Relaxed surfaces of Sr2La4Se6S20Hf10Tl (C2/m)

Miller indices refer to the conventional cell with roughly a = 6.2 Å, b = 18.1 Å, c = 19.6 Å, beta = 89.6°. A slab's termination, or an adsorbate's site, needn't be the most stable one. Unless it was free, the lattice is the bulk crystal's, which may come from another functional.

A (001) slab (20 Hf, 8 La, 40 S, 12 Se, 4 Sr and 2 Tl atoms), relaxed in r2SCAN:
86
Lattice="9.5232 0 0 -4.0295 11.7157 0 0 0 35.2484" pbc="T T F"
Tl 0.63 0.135 8.139
S 6.068 0.951 10.323
S -0.032 2.094 10.289
S 3.346 3.292 10.321
S 6.767 4.459 10.307
S 0.651 5.607 10.302
S 4.043 6.816 10.315
S -2.061 7.979 10.285
S 1.33 9.17 10.299
S 4.753 10.33 10.286
S -1.371 11.472 10.289
Hf 5.391 2.908 11.745
Hf 6.094 6.431 11.737
Hf -0.016 7.583 11.721
Hf 3.351 8.779 11.747
Hf 8.096 0.56 11.79
Hf 2.016 1.713 11.78
Hf -0.722 4.059 11.751
Hf 2.68 5.262 11.76
Hf -2.733 9.906 11.778
Hf 0.674 11.114 11.784
S -1.37 6.03 13.241
S 0.647 0.165 13.266
S 7.403 2.515 13.307
S 1.304 3.67 13.284
S 4.724 4.877 13.265
S 2.018 7.222 13.329
S 5.379 8.362 13.295
S -0.699 9.514 13.282
S 2.707 10.716 13.285
S 4.05 1.362 13.352
La 6.185 0.611 15.725
La 4.175 6.456 15.739
La 2.304 2.355 15.812
Sr -1.494 4.362 15.806
La 0.29 8.213 15.819
Sr 6.008 10.217 15.816
Se 7.005 7.307 16.345
Se 9.02 1.45 16.352
Se 5.099 3.433 16.403
Se 1.399 5.36 16.442
Se 3.086 9.279 16.402
Se -0.619 11.213 16.435
Se 6.109 0.498 18.807
Se 2.409 2.425 18.845
Se 4.098 6.361 18.813
Se 0.393 8.295 18.846
Se -1.512 4.408 18.897
Se -3.526 10.267 18.903
Sr 9.002 1.496 19.443
La 5.205 3.503 19.436
Sr -2.529 7.356 19.432
La 3.189 9.36 19.429
La 1.324 5.247 19.523
La -0.696 11.118 19.509
S 0.105 3.343 21.942
S 3.459 4.496 21.896
S 1.461 10.351 21.92
S 2.785 0.981 21.984
S 6.204 2.188 21.964
S 6.861 5.693 21.982
S 0.772 6.858 21.964
S 4.178 8.06 21.967
S -1.9 9.211 21.953
S 4.849 11.543 22.007
Hf 4.829 0.596 23.489
Hf 8.231 1.799 23.497
Hf 2.118 2.95 23.504
Hf 5.492 4.145 23.468
Hf -0.588 5.298 23.458
Hf 2.805 6.46 23.465
Hf 6.212 7.667 23.471
Hf 0.128 8.795 23.502
Hf 3.495 9.991 23.528
Hf -2.615 11.142 23.511
S 6.858 0.251 24.946
S 0.741 1.399 24.941
S 4.163 2.566 24.928
S 1.44 4.907 24.926
S 2.149 8.404 24.949
S -0.564 10.757 24.933
S 7.54 3.764 24.96
S 4.85 6.101 24.96
S -1.274 7.244 24.963
S 5.54 9.595 24.963
Tl 6.878 5.723 27.11

A (001) slab (40 Hf, 16 La, 80 S, 24 Se, 8 Sr and 4 Tl atoms), relaxed in r2SCAN:
172
Lattice="9.5232 0 0 -4.0295 11.7157 0 0 0 54.8567" pbc="T T F"
Tl 1.285 0.343 8.149
S 6.725 1.158 10.332
S 0.624 2.302 10.298
S 4.002 3.499 10.33
S 7.423 4.667 10.318
S 1.307 5.814 10.312
S 4.699 7.024 10.325
S -1.405 8.186 10.296
S 1.986 9.376 10.309
S 5.408 10.537 10.297
S -0.715 11.679 10.298
Hf 6.75 6.639 11.748
Hf 0.64 7.79 11.73
Hf 8.753 0.768 11.8
Hf 2.672 1.92 11.789
Hf 6.046 3.115 11.755
Hf -0.066 4.267 11.762
Hf 3.336 5.468 11.77
Hf 4.007 8.985 11.757
Hf -2.077 10.114 11.788
Hf 1.33 11.32 11.793
S 1.304 0.373 13.277
S 8.058 2.722 13.316
S 1.96 3.876 13.293
S 5.38 5.084 13.275
S -0.714 6.238 13.253
S 2.673 7.429 13.339
S 6.035 8.569 13.305
S -0.042 9.721 13.291
S 3.364 10.924 13.295
S 4.705 1.568 13.362
La 6.824 0.81 15.737
La 4.814 6.658 15.748
La 2.944 2.552 15.821
Sr -0.857 4.565 15.814
La 0.929 8.411 15.829
Sr -2.877 10.419 15.826
Se 0.136 1.652 16.359
Se 5.738 3.634 16.411
Se 2.037 5.561 16.448
Se -1.88 7.508 16.358
Se 3.723 9.481 16.415
Se 0.019 11.413 16.448
Se 6.748 0.702 18.817
Se 4.734 6.558 18.823
Se 3.047 2.631 18.854
Se -0.874 4.608 18.906
Se 1.031 8.489 18.857
Se -2.889 10.465 18.911
Sr 0.12 1.696 19.446
La 5.84 3.708 19.443
Sr -1.894 7.553 19.448
La 3.825 9.566 19.444
La 1.957 5.453 19.526
La -0.057 11.313 19.524
S 4.081 4.688 21.918
S 2.066 10.546 21.919
S 9.49 0.02 22.001
S 3.398 1.182 21.984
S 6.81 2.384 21.974
S 0.726 3.539 21.956
S 7.476 5.878 22.001
S 1.384 7.04 21.985
S 4.795 8.242 21.975
S -1.288 9.396 21.957
Hf 5.436 0.792 23.49
Hf -0.681 1.993 23.488
Hf 2.744 3.137 23.515
Hf 6.114 4.327 23.506
Hf 0.02 5.48 23.492
Hf 3.421 6.649 23.49
Hf -2.695 7.851 23.488
Hf 0.73 8.995 23.516
Hf 4.1 10.185 23.507
Hf -1.995 11.338 23.492
S 2.057 5.094 24.941
S 0.042 10.953 24.941
S 7.477 0.438 24.961
S 1.353 1.582 24.96
S 4.777 2.748 24.95
S 8.162 3.939 24.97
S 5.462 6.296 24.961
S -0.661 7.439 24.96
S 2.762 8.606 24.951
S 6.147 9.797 24.971
Tl -0.018 0.051 27.428
Tl -2.032 5.909 27.428
S 5.416 0.866 29.916
S -0.688 2.021 29.886
S 2.697 3.212 29.906
S 6.12 4.379 29.897
S -0.004 5.522 29.895
S 3.401 6.723 29.916
S -2.703 7.879 29.886
S 0.682 9.07 29.906
S 4.105 10.237 29.897
S -2.018 11.38 29.895
Hf 4.729 2.823 31.341
Hf 2.714 8.681 31.341
Hf 7.454 0.48 31.365
Hf 1.359 1.633 31.351
Hf 8.154 3.967 31.369
Hf 2.038 5.168 31.367
Hf 5.439 6.338 31.364
Hf -0.656 7.491 31.35
Hf 6.139 9.825 31.369
Hf 0.023 11.026 31.366
S -0.002 0.082 32.856
S 3.392 1.272 32.938
S 6.747 2.421 32.9
S 0.664 3.577 32.882
S 4.075 4.779 32.872
S -2.017 5.94 32.856
S 1.378 7.13 32.938
S 4.732 8.279 32.9
S -1.351 9.434 32.882
S 2.06 10.636 32.872
La 5.516 0.507 35.331
La 3.501 6.362 35.333
La 1.633 2.253 35.414
Sr 7.353 4.264 35.41
La -0.381 8.11 35.412
Sr 5.338 10.123 35.409
Se 6.333 7.211 35.946
Se 8.347 1.352 35.951
Se 4.427 3.329 36.003
Se 0.726 5.258 36.04
Se 2.413 9.187 35.999
Se -1.29 11.117 36.034
Se 5.436 0.399 38.409
Se 1.736 2.326 38.445
Se 3.425 6.263 38.409
Se -0.28 8.195 38.442
Se 7.338 4.308 38.497
Se 5.324 10.168 38.499
Sr 8.33 1.395 39.043
La 4.529 3.408 39.036
Sr 6.321 7.257 39.031
La 2.515 9.265 39.027
La 0.65 5.15 39.119
La -1.37 11.018 39.109
S -0.585 3.238 41.541
S 2.769 4.392 41.494
S 0.771 10.247 41.517
S 2.093 0.876 41.582
S 5.513 2.084 41.564
S 6.169 5.587 41.579
S 0.08 6.752 41.562
S 3.486 7.955 41.566
S -2.591 9.107 41.552
S 4.158 11.438 41.604
Hf 4.138 0.492 43.087
Hf 7.54 1.693 43.095
Hf 1.427 2.845 43.102
Hf 4.801 4.04 43.068
Hf -1.279 5.192 43.057
Hf 2.114 6.355 43.063
Hf 5.521 7.562 43.068
Hf -0.563 8.691 43.1
Hf 2.804 9.886 43.126
Hf -3.306 11.037 43.109
S 6.166 0.146 44.545
S 0.05 1.293 44.539
S 3.471 2.462 44.527
S 0.749 4.803 44.524
S 1.457 8.299 44.548
S -1.255 10.652 44.531
S 6.849 3.658 44.558
S 4.159 5.997 44.558
S -1.964 7.139 44.56
S 4.849 9.49 44.561
Tl 6.188 5.618 46.708

A (001) slab (10 Hf, 4 La, 20 S, 6 Se, 2 Sr and 1 Tl atoms), relaxed in r2SCAN with the first 17 atoms held:
43
Lattice="6.1946 0 0 3.0973 9.0055 0 0 0 32.7931" pbc="T T F"
Sr 1.617 0 13.337
La 4.599 2.95 13.326
La 7.696 6.055 13.326
Se 4.67 0 13.895
Se 1.545 3.063 13.963
Se 4.642 5.942 13.963
Se 1.525 0 16.442
Se 4.65 3.063 16.375
Se 7.747 5.942 16.375
Sr 4.578 0 17.001
La 1.596 2.95 17.011
La 4.693 6.055 17.011
S 3.078 1.803 19.493
S 6.197 3.627 19.498
S 3.1 5.378 19.498
S 6.176 7.202 19.493
S 6.162 0 19.57
S 4.18 0 7.832
S 1.071 1.803 7.842
S 4.168 7.203 7.842
S 4.143 3.606 7.864
S 7.24 5.4 7.864
Hf 2.107 0 9.268
Hf 5.191 1.799 9.282
Hf 2.072 3.598 9.295
Hf 5.169 5.408 9.295
Hf 8.289 7.207 9.282
S 0.04 0 10.766
S 3.127 1.795 10.842
S 6.195 3.621 10.839
S 3.098 5.385 10.839
S 6.224 7.211 10.842
Hf 4.081 0 21.023
Hf 1.013 1.819 21.028
Hf 4.133 3.615 21.04
Hf 7.231 5.391 21.04
Hf 4.11 7.187 21.028
S 2.028 0 22.529
S 5.132 1.791 22.522
S 2.059 3.596 22.491
S 5.156 5.409 22.491
S 8.23 7.215 22.522
Tl 6.152 0 24.617

A (010) slab (20 Hf, 8 La, 40 S, 12 Se, 4 Sr and 2 Tl atoms), relaxed in r2SCAN with the first 35 atoms held:
86
Lattice="6.1946 0 0 0.1081 19.6084 0 0 0 31.858" pbc="T T F"
La 4.599 1.843 12.082
La 1.704 17.766 12.082
S 3.116 4.324 13.229
Hf 5.183 5.868 13.224
S 1.059 7.338 13.24
S 5.244 12.27 13.24
Hf 1.12 13.74 13.224
S 3.187 15.284 13.229
Se 4.67 1.273 15.033
Sr 1.617 1.832 15.033
S 0.032 4.401 15.033
Hf 2.108 5.871 15.033
S 4.169 7.349 15.033
Tl 0.054 9.804 15.033
S 2.134 12.259 15.033
Hf 4.195 13.737 15.033
S 6.27 15.207 15.033
Sr 4.686 17.777 15.033
Se 1.633 18.335 15.033
S 3.116 4.324 16.836
Hf 5.183 5.868 16.841
S 1.059 7.338 16.825
S 5.244 12.27 16.825
Hf 1.12 13.74 16.841
S 3.187 15.284 16.836
La 4.599 1.843 17.983
La 1.704 17.766 17.983
Se 1.545 1.206 18.096
Se 4.758 18.402 18.096
Hf 2.063 5.878 18.64
S 4.134 7.315 18.63
S 2.169 12.294 18.63
Hf 4.24 13.73 18.64
S 6.192 4.329 18.66
S 0.11 15.28 18.66
S 4.125 6.656 7.456
S 2.178 12.952 7.456
S 0.316 4.163 7.722
S 5.987 15.446 7.722
Hf 2.141 5.638 8.235
Hf 4.162 13.971 8.235
Se 4.631 1.158 9.069
Se 1.672 18.45 9.069
La 1.433 1.793 9.158
La 4.87 17.816 9.158
Hf 5.199 5.732 9.499
Hf 1.104 13.876 9.499
S 1.013 7.263 9.587
S 5.29 12.345 9.587
S 3.178 4.14 9.83
S 3.125 15.468 9.83
S 4.209 7.229 11.314
S 2.094 12.379 11.314
S 6.209 4.306 11.408
S 0.094 15.302 11.408
Hf 2.096 5.86 11.505
Hf 4.206 13.748 11.505
Se 1.534 1.198 12.022
Se 4.769 18.41 12.022
Hf 5.2 5.897 20.378
Hf 1.103 13.711 20.378
S 3.109 4.377 20.47
S 1.112 7.293 20.49
S 5.19 12.316 20.49
S 3.194 15.231 20.47
Se 4.647 1.243 20.949
Se 1.656 18.366 20.949
La 1.525 1.804 21.107
La 4.778 17.804 21.107
S 0.133 4.317 22.192
S 4.134 7.503 22.152
S 2.169 12.105 22.152
S 6.17 15.292 22.192
Hf 2.163 5.889 22.375
Hf 4.14 13.72 22.375
Hf 5.285 5.955 23.609
Hf 1.018 13.654 23.609
Tl 3.151 9.804 23.869
Se 1.531 1.332 23.967
Sr 4.617 1.732 23.978
Sr 1.686 17.876 23.978
Se 4.772 18.276 23.967
S 3.418 4.669 24.332
S 1.033 7.181 24.254
S 5.27 12.427 24.254
S 2.885 14.939 24.332

A (203) slab (40 Hf, 16 La, 80 S, 24 Se, 8 Sr and 4 Tl atoms), relaxed in r2SCAN with the first 86 atoms held:
172
Lattice="18.011 0 0 9.0055 21.6525 0 0 0 25.732" pbc="T T F"
Sr 9.005 12.797 10.625
La 15.061 12.738 10.725
La 20.961 12.738 10.725
Se 18.011 13.284 10.902
S 5.378 9.849 11.032
S 9.005 9.798 10.97
S 12.633 9.849 11.032
S 16.208 9.862 11.015
S 19.814 9.862 11.015
Se 5.942 13.333 10.955
Se 12.069 13.333 10.955
S 1.793 0.941 11.328
S 5.408 0.93 11.297
S 9.005 0.946 11.343
S 12.603 0.93 11.297
S 16.218 0.941 11.328
Hf 3.608 8.008 11.31
Hf 7.197 8.027 11.293
Hf 10.814 8.027 11.293
Hf 14.403 8.008 11.31
Hf 18.011 8.033 11.271
Tl 18.011 3.601 11.464
S 5.408 6.272 11.63
S 9.005 6.256 11.584
S 12.603 6.272 11.63
S 16.218 6.26 11.599
S 19.804 6.26 11.599
Hf 12.613 20.846 11.617
Hf 16.202 20.827 11.634
Hf 19.819 20.827 11.634
Hf 23.409 20.846 11.617
Hf 9.005 20.821 11.656
S 10.809 18.992 11.912
S 14.384 19.005 11.895
S 21.638 19.005 11.895
S 25.213 18.992 11.912
Se 14.948 15.521 11.972
Se 21.074 15.521 11.972
Se 9.005 15.57 12.025
S 18.011 19.056 11.957
La 11.956 16.116 12.202
La 24.066 16.116 12.202
Sr 18.011 16.057 12.302
Sr 18.011 11.483 13.43
La 6.055 11.425 13.53
La 11.956 11.425 13.53
Se 9.005 11.97 13.707
S 3.627 8.535 13.837
S 7.202 8.548 13.82
S 10.809 8.548 13.82
S 14.384 8.535 13.837
S 18.011 8.485 13.775
Se 14.948 12.02 13.76
Se 21.074 12.02 13.76
Hf 5.398 6.695 14.115
Hf 9.005 6.72 14.076
Hf 12.613 6.695 14.115
Hf 16.202 6.713 14.098
Hf 19.819 6.713 14.098
S 9.005 21.285 14.148
S 12.603 21.268 14.102
S 16.218 21.28 14.133
S 19.804 21.28 14.133
S 23.419 21.268 14.102
Tl 9.005 2.287 14.268
S 7.213 4.947 14.404
S 10.798 4.947 14.404
S 18.011 4.942 14.389
S 3.598 4.958 14.435
S 14.413 4.958 14.435
Hf 10.814 19.514 14.439
Hf 14.403 19.532 14.422
Hf 21.619 19.532 14.422
Hf 25.208 19.514 14.439
Hf 18.011 19.507 14.46
S 12.633 17.691 14.7
S 16.208 17.678 14.717
S 19.814 17.678 14.717
S 23.389 17.691 14.7
Se 5.942 14.207 14.777
Se 12.069 14.207 14.777
Se 18.011 14.256 14.83
S 9.005 17.742 14.762
La 15.061 14.802 15.007
La 20.961 14.802 15.007
Sr 9.005 14.743 15.107
S 18.011 10.959 7.631
S 7.197 11.137 7.947
S 10.814 11.137 7.947
S 3.603 1.937 7.973
S 7.27 1.893 8.044
S 10.741 1.893 8.044
S 14.408 1.937 7.973
Sr 18.011 14.063 7.999
Se 9.005 14.562 8.028
S 14.381 11.196 8.144
S 21.641 11.196 8.144
La 6.023 13.981 8.162
La 11.988 13.981 8.162
Se 14.954 14.619 8.234
Se 21.068 14.619 8.234
S 18.011 2.123 8.323
Hf 9.005 9.481 8.593
Hf 16.205 9.505 8.619
Hf 19.817 9.505 8.619
S 3.59 7.747 8.68
S 7.214 7.717 8.662
S 10.797 7.717 8.662
S 14.421 7.747 8.68
S 18.011 7.735 8.717
Hf 5.404 9.486 8.685
Hf 12.607 9.486 8.685
Hf 1.811 0.586 8.923
Hf 5.372 0.566 8.904
Hf 12.639 0.566 8.904
Hf 16.2 0.586 8.923
Tl 9.005 4.359 8.851
Hf 9.005 0.396 8.959
S 16.147 20.288 9.039
S 19.874 20.288 9.039
S 9.005 20.404 9
S 12.615 20.386 9.077
S 23.407 20.386 9.077
Se 18.011 16.85 9.203
Se 12.094 16.719 9.271
Se 23.928 16.719 9.271
Sr 9.005 17.348 9.503
La 15.086 17.332 9.53
La 20.936 17.332 9.53
Sr 9.005 10.192 16.229
La 15.086 10.209 16.202
La 20.936 10.209 16.202
Se 18.011 10.691 16.529
Se 5.917 10.821 16.461
Se 12.094 10.821 16.461
S 9.005 7.136 16.732
S 5.396 7.154 16.655
S 12.615 7.154 16.655
S 16.147 7.253 16.693
S 19.874 7.253 16.693
Hf 3.633 5.322 16.828
Hf 7.194 5.302 16.809
Hf 10.817 5.302 16.809
Hf 14.378 5.322 16.828
Hf 18.011 5.492 16.773
Tl 18.011 1.529 16.88
Hf 12.607 18.055 17.047
Hf 23.414 18.055 17.047
S 18.011 19.806 17.015
Hf 16.205 18.035 17.113
Hf 19.817 18.035 17.113
Hf 9.005 18.059 17.139
S 10.797 19.823 17.07
S 14.421 19.793 17.052
S 21.601 19.793 17.052
S 25.225 19.823 17.07
S 9.005 3.765 17.409
Se 14.954 12.921 17.498
Se 21.068 12.921 17.498
La 6.023 13.559 17.57
La 11.988 13.559 17.57
S 14.381 16.344 17.588
S 21.641 16.344 17.588
S 1.736 3.995 17.688
S 16.275 3.995 17.688
Se 9.005 12.978 17.704
Sr 18.011 13.477 17.733
S 5.402 3.951 17.759
S 12.609 3.951 17.759
S 7.197 16.403 17.785
S 10.814 16.403 17.785
S 18.011 16.581 18.101

A (101) slab (40 Hf, 16 La, 80 S, 24 Se, 8 Sr and 4 Tl atoms), relaxed in r2SCAN with the first 70 atoms held:
172
Lattice="18.011 0 0 0 20.5313 0 0 0 27.272" pbc="T T F"
Hf 5.398 4.084 11.533
Hf 12.613 4.084 11.533
Hf 1.809 4.068 11.551
Hf 9.005 4.064 11.574
Hf 16.202 4.068 11.551
Sr 9.005 16.506 11.649
La 2.95 16.462 11.756
La 15.061 16.462 11.756
Se 0 17.027 11.857
Se 5.942 17.083 11.903
Se 12.069 17.083 11.903
S 3.627 2.298 12.059
S 7.202 2.288 12.078
S 10.809 2.288 12.078
S 14.384 2.298 12.059
S 0 2.357 12.114
S 9.005 13.583 12.4
S 1.803 13.652 12.436
S 16.208 13.652 12.436
S 5.378 13.642 12.455
S 12.633 13.642 12.455
Se 3.063 19.389 12.611
Se 14.948 19.389 12.611
Se 9.005 19.445 12.657
La 6.055 20.01 12.758
La 11.956 20.01 12.758
Hf 0 11.876 12.94
Sr 0 19.965 12.865
Hf 3.608 11.856 12.982
Hf 7.197 11.872 12.963
Hf 10.814 11.872 12.963
Hf 14.403 11.856 12.982
S 1.793 10.164 13.507
S 5.408 10.18 13.536
S 9.005 10.157 13.493
S 12.603 10.18 13.536
S 16.218 10.164 13.507
Tl 0 7.511 13.736
S 5.408 4.842 13.937
S 12.603 4.842 13.937
S 1.793 4.858 13.965
S 9.005 4.865 13.98
S 16.218 4.858 13.965
Hf 0 3.146 14.532
Hf 7.197 3.15 14.509
Hf 10.814 3.15 14.509
Hf 3.608 3.166 14.491
Hf 14.403 3.166 14.491
Sr 0 15.588 14.607
La 6.055 15.544 14.714
La 11.956 15.544 14.714
Se 9.005 16.108 14.815
Se 3.063 16.165 14.861
Se 14.948 16.165 14.861
S 1.803 1.37 15.036
S 5.378 1.38 15.017
S 12.633 1.38 15.017
S 16.208 1.37 15.036
S 9.005 1.439 15.072
S 0 12.665 15.359
S 3.627 12.724 15.413
S 7.202 12.734 15.394
S 10.809 12.734 15.394
S 14.384 12.724 15.413
Se 0 18.527 15.616
Se 5.942 18.47 15.569
Se 12.069 18.47 15.569
La 2.95 19.091 15.716
La 15.061 19.091 15.716
Sr 9.005 19.047 15.823
S 1.723 6.09 7.482
S 16.288 6.09 7.482
S 5.392 6.366 7.595
S 12.619 6.366 7.595
S 9.005 6.561 7.836
Tl 0 8.323 8.467
Hf 0 4.744 8.666
Hf 3.647 5.067 8.661
Hf 7.19 5.144 8.701
Hf 10.821 5.144 8.701
Hf 14.364 5.067 8.661
Se 9.005 17.905 8.838
S 0 14.252 8.924
Sr 0 17.384 8.872
S 9.005 3.333 9.018
La 6.029 17.341 9.047
La 11.982 17.341 9.047
Se 3.059 17.968 9.027
Se 14.952 17.968 9.027
S 1.905 3.113 9.08
S 16.106 3.113 9.08
S 5.42 3.307 9.072
S 12.591 3.307 9.072
S 7.192 14.494 9.228
S 10.819 14.494 9.228
S 3.626 14.574 9.412
S 14.385 14.574 9.412
Se 0 20.309 9.687
Se 5.918 20.208 9.77
Se 12.093 20.208 9.77
La 2.924 0.292 9.95
Sr 9.005 0.342 9.918
La 15.087 0.292 9.95
Hf 9.005 12.949 10.093
Hf 1.809 12.966 10.117
Hf 16.202 12.966 10.117
Hf 5.393 12.955 10.183
Hf 12.618 12.955 10.183
S 0 11.21 10.445
S 3.584 11.226 10.407
S 7.211 11.204 10.389
S 10.8 11.204 10.389
S 14.427 11.226 10.407
Tl 9.005 8.474 10.509
S 0 5.801 10.858
S 3.585 5.836 10.951
S 14.426 5.836 10.951
S 7.207 5.854 11.018
S 10.804 5.854 11.018
Hf 9.005 11.015 15.823
Hf 1.832 11.009 15.868
Hf 5.412 10.985 15.887
Hf 12.599 10.985 15.887
Hf 16.179 11.009 15.868
S 7.206 9.215 16.435
S 10.805 9.215 16.435
S 3.583 9.243 16.508
S 14.428 9.243 16.508
S 0 9.293 16.574
S 0 3.797 17.017
Tl 9.005 6.609 16.991
S 3.591 3.785 17.058
S 7.212 3.811 17.077
S 10.799 3.811 17.077
S 14.42 3.785 17.058
Hf 5.394 2.055 17.296
Hf 12.617 2.055 17.296
Hf 1.803 2.058 17.36
Hf 9.005 2.068 17.386
Hf 16.208 2.058 17.36
La 2.921 14.719 17.54
La 15.09 14.719 17.54
Sr 9.005 14.71 17.576
Se 5.92 15.355 17.696
Se 12.091 15.355 17.696
Se 0 15.251 17.769
S 3.626 0.442 18.06
S 14.385 0.442 18.06
S 7.195 0.524 18.247
S 10.816 0.524 18.247
S 1.87 11.929 18.347
S 16.141 11.929 18.347
S 9.005 11.744 18.422
S 5.413 11.768 18.369
S 12.598 11.768 18.369
Se 3.057 17.582 18.447
Se 14.954 17.582 18.447
La 6.023 18.214 18.429
La 11.988 18.214 18.429
S 0 0.749 18.532
Se 9.005 17.665 18.641
Sr 0 18.165 18.605
Hf 7.187 9.938 18.748
Hf 10.824 9.938 18.748
Hf 3.634 10 18.814
Hf 14.377 10 18.814
Hf 0 10.178 18.848
S 9.005 8.524 19.613
S 5.41 8.715 19.858
S 12.601 8.715 19.858
S 1.771 9.014 20.022
S 16.24 9.014 20.022

A (20-1) slab (40 Hf, 16 La, 80 S, 24 Se, 8 Sr and 4 Tl atoms), relaxed in r2SCAN:
172
Lattice="18.011 0 0 -9.0055 19.8686 0 0 0 28.1811" pbc="T T F"
S 7.221 7.231 7.583
S 10.79 7.231 7.583
S 3.588 7.395 7.59
S 14.423 7.395 7.59
S 0 7.829 7.756
S 0 15.303 8.364
S -7.241 16.03 8.61
S 7.241 16.03 8.61
S -3.538 16.272 8.732
S 3.538 16.272 8.732
Hf 9.005 6.732 9.149
Hf 5.388 6.753 9.091
Hf 12.623 6.753 9.091
Se 0 2.026 9.201
Hf -1.8 6.894 9.157
Hf 1.8 6.894 9.157
Tl 0 10.462 9.336
Se 5.894 1.972 9.384
Se 12.117 1.972 9.384
Sr 9.005 2.468 9.403
La 2.94 2.391 9.519
La 15.071 2.391 9.519
Sr 9.005 18.754 9.626
Se 0 19.31 9.701
Se -5.97 19.416 9.883
Se 5.97 19.416 9.883
Hf -1.781 15.014 10.022
Hf 1.781 15.014 10.022
Hf 9.005 15.02 10.027
Hf -5.417 15.189 10.044
Hf 5.417 15.189 10.044
La -2.985 18.87 10.048
La 2.985 18.87 10.048
S 3.582 5.299 10.24
S 14.429 5.299 10.24
S 0 5.44 10.225
S 7.202 5.256 10.31
S 10.809 5.256 10.31
S 5.4 8.426 10.83
S 12.611 8.426 10.83
S 9.005 8.439 10.855
S -1.82 8.557 10.902
S 1.82 8.557 10.902
S -3.628 13.626 10.97
S 3.628 13.626 10.97
S 7.163 13.595 11.038
S 10.848 13.595 11.038
S 0 13.53 11.166
S -1.761 16.638 11.838
S 1.761 16.638 11.838
S 9.005 16.618 11.828
S -5.351 16.688 11.912
S 5.351 16.688 11.912
La 6.083 3.134 12.222
La 11.928 3.134 12.222
Hf 7.154 7.142 12.19
Hf 10.857 7.142 12.19
Hf 0 7.19 12.229
Hf 3.559 7.157 12.201
Hf 14.452 7.157 12.201
Sr 0 3.197 12.328
Se 3.051 2.476 12.417
Se 9.005 2.497 12.402
Se 14.96 2.476 12.417
Tl 9.005 11.293 12.455
Se 0 0.089 12.728
Se 5.93 0.09 12.83
Se 12.081 0.09 12.83
Sr 0 19.286 12.812
La -6.124 19.341 12.907
La 6.124 19.341 12.907
Hf 0 15.138 13.104
Hf -3.638 15.182 13.127
Hf 3.638 15.182 13.127
Hf 7.213 15.215 13.11
Hf 10.798 15.215 13.11
S -1.784 5.754 13.369
S 1.784 5.754 13.369
S 5.364 5.786 13.366
S 12.647 5.786 13.366
S 9.005 5.861 13.353
S -3.593 9.002 13.931
S 0 9.032 13.944
S 3.593 9.002 13.931
S 7.204 9.011 13.901
S 10.807 9.011 13.901
S 9.005 13.835 14.237
S -5.413 13.865 14.25
S -1.802 13.856 14.28
S 1.802 13.856 14.28
S 5.413 13.865 14.25
S 0 17.005 14.828
S -7.221 17.113 14.812
S -3.641 17.081 14.815
S 3.641 17.081 14.815
S 7.221 17.113 14.812
Hf -1.793 7.651 15.071
Hf 1.793 7.651 15.071
Hf 5.367 7.684 15.054
Hf 9.005 7.729 15.077
Hf 12.644 7.684 15.054
La 2.882 3.526 15.274
La 15.129 3.526 15.274
Se 5.93 2.908 15.351
Se 12.081 2.908 15.351
Sr 9.005 3.58 15.369
Se 0 2.909 15.453
Tl 0 11.574 15.726
Se 3.051 0.522 15.764
Se 9.005 0.501 15.779
Se 14.96 0.522 15.764
Sr 9.005 19.67 15.853
Hf -5.446 15.71 15.98
Hf -1.852 15.725 15.991
Hf 1.852 15.725 15.991
Hf 5.446 15.71 15.98
Hf 9.005 15.677 15.952
La -2.923 19.733 15.959
La 2.923 19.733 15.959
S 3.655 6.179 16.27
S 7.244 6.229 16.343
S 10.767 6.229 16.343
S 14.356 6.179 16.27
S 0 6.249 16.353
S 9.005 9.337 17.015
S -1.843 9.272 17.143
S 1.843 9.272 17.143
S 5.378 9.241 17.211
S 12.633 9.241 17.211
S 7.185 14.309 17.279
S 10.826 14.309 17.279
S 0 14.428 17.326
S -3.605 14.441 17.351
S 3.605 14.441 17.351
S -5.424 17.568 17.941
S -1.804 17.61 17.871
S 1.804 17.61 17.871
S 5.424 17.568 17.941
S 9.005 17.427 17.956
La 6.02 3.997 18.134
La 11.991 3.997 18.134
Hf 3.589 7.678 18.137
Hf 14.422 7.678 18.137
Hf 0 7.847 18.154
Hf 7.224 7.853 18.159
Hf 10.787 7.853 18.159
Se 3.036 3.451 18.298
Se 14.975 3.451 18.298
Se 9.005 3.557 18.48
Sr 0 4.113 18.555
La 2.94 0.607 18.663
La 15.071 0.607 18.663
Sr 9.005 0.531 18.778
Se 5.894 1.026 18.798
Se 12.117 1.026 18.798
Tl 9.005 12.405 18.845
Se 0 0.972 18.981
Hf -7.206 15.973 19.024
Hf 7.206 15.973 19.024
Hf 0 16.135 19.032
Hf -3.618 16.113 19.09
Hf 3.618 16.113 19.09
S 5.468 6.595 19.449
S 12.543 6.595 19.449
S -1.764 6.837 19.571
S 1.764 6.837 19.571
S 9.005 7.564 19.817
S 9.005 15.038 20.426
S -5.417 15.472 20.591
S 5.417 15.472 20.591
S -1.785 15.635 20.598
S 1.785 15.635 20.598
